Relaxed crystal structures

Na6MnCl8 (Fm-3m), relaxed in PBE:
{"group": "Fm-3m", "cell": {"a": 11.329}, "sites": [["Na", "24d", 0, 0.25, 0.25], ["Mn", "4a", 0, 0, 0], ["Cl", "8c", 0.25, 0.25, 0.25], ["Cl", "24e", 0.2268, 0, 0]]}

Na2MnVF6 (P21/c), relaxed in PBE:
{"group": "P2_1/n", "cell": {"a": 5.572, "b": 5.774, "c": 8.02, "beta": 90.13}, "sites": [["Mn", "2a", 0, 0, 0], ["V", "2d", 0, 0, 0.5], ["Na", "4e", 0.5149, 0.9451, 0.2495], ["F", "4e", 0.1134, 0.0497, 0.2538], ["F", "4e", 0.6912, 0.2004, 0.0592], ["F", "4e", 0.1978, 0.304, 0.94]]}

Na2NiMnF6 (P21/c), relaxed in PBE:
{"group": "P2_1/n", "cell": {"a": 5.511, "b": 5.705, "c": 7.923, "beta": 90.28}, "sites": [["Mn", "2a", 0, 0, 0], ["Ni", "2d", 0, 0, 0.5], ["Na", "4e", 0.5154, 0.945, 0.2498], ["F", "4e", 0.1051, 0.0394, 0.2533], ["F", "4e", 0.6953, 0.2042, 0.0557], ["F", "4e", 0.2013, 0.3006, 0.9452]]}

Na4MgMn3As4 (P-42m), relaxed in PBE:
{"group": "P-42m", "cell": {"a": 5.942, "c": 7.112}, "sites": [["Mg", "1a", 0, 0, 0], ["Mn", "1d", 0.5, 0.5, 0], ["Mn", "2e", 0.5, 0, 0], ["As", "4n", 0.2606, 0.2606, 0.2117], ["Na", "4n", 0.2519, 0.2519, 0.643]]}

Na4Ni2Mn3O10 (C2), relaxed in PBE:
{"group": "C2", "cell": {"a": 5.127, "b": 14.657, "c": 5.67, "beta": 107.67}, "sites": [["Mn", "2a", 0, 0, 0], ["Mn", "2a", 0, 0.2017, 0], ["Mn", "2a", 0, 0.8001, 0], ["Ni", "2a", 0, 0.4003, 0], ["Ni", "2a", 0, 0.5997, 0], ["Na", "2b", 0, 0.1093, 0.5], ["Na", "2b", 0, 0.4883, 0.5], ["Na", "2b", 0, 0.7013, 0.5], ["Na", "2b", 0, 0.8931, 0.5], ["O", "4c", 0.2471, 0.0004, 0.8052], ["O", "4c", 0.2627, 0.2059, 0.8143], ["O", "4c", 0.2592, 0.7944, 0.814], ["O", "4c", 0.2906, 0.4007, 0.8129], ["O", "4c", 0.2861, 0.6015, 0.8059]]}

Na3NiMn2O6 (C2), relaxed in PBE:
{"group": "C2", "cell": {"a": 5.323, "b": 8.88, "c": 5.659, "beta": 109.66}, "sites": [["Mn", "2a", 0, 0, 0], ["Mn", "2a", 0, 0.3347, 0], ["Ni", "2a", 0, 0.6626, 0], ["Na", "2b", 0, 0.1633, 0.5], ["Na", "2b", 0, 0.5005, 0.5], ["Na", "2b", 0, 0.8258, 0.5], ["O", "4c", 0.2829, 0.9851, 0.7923], ["O", "4c", 0.2563, 0.3389, 0.812], ["O", "4c", 0.2872, 0.6658, 0.8053]]}
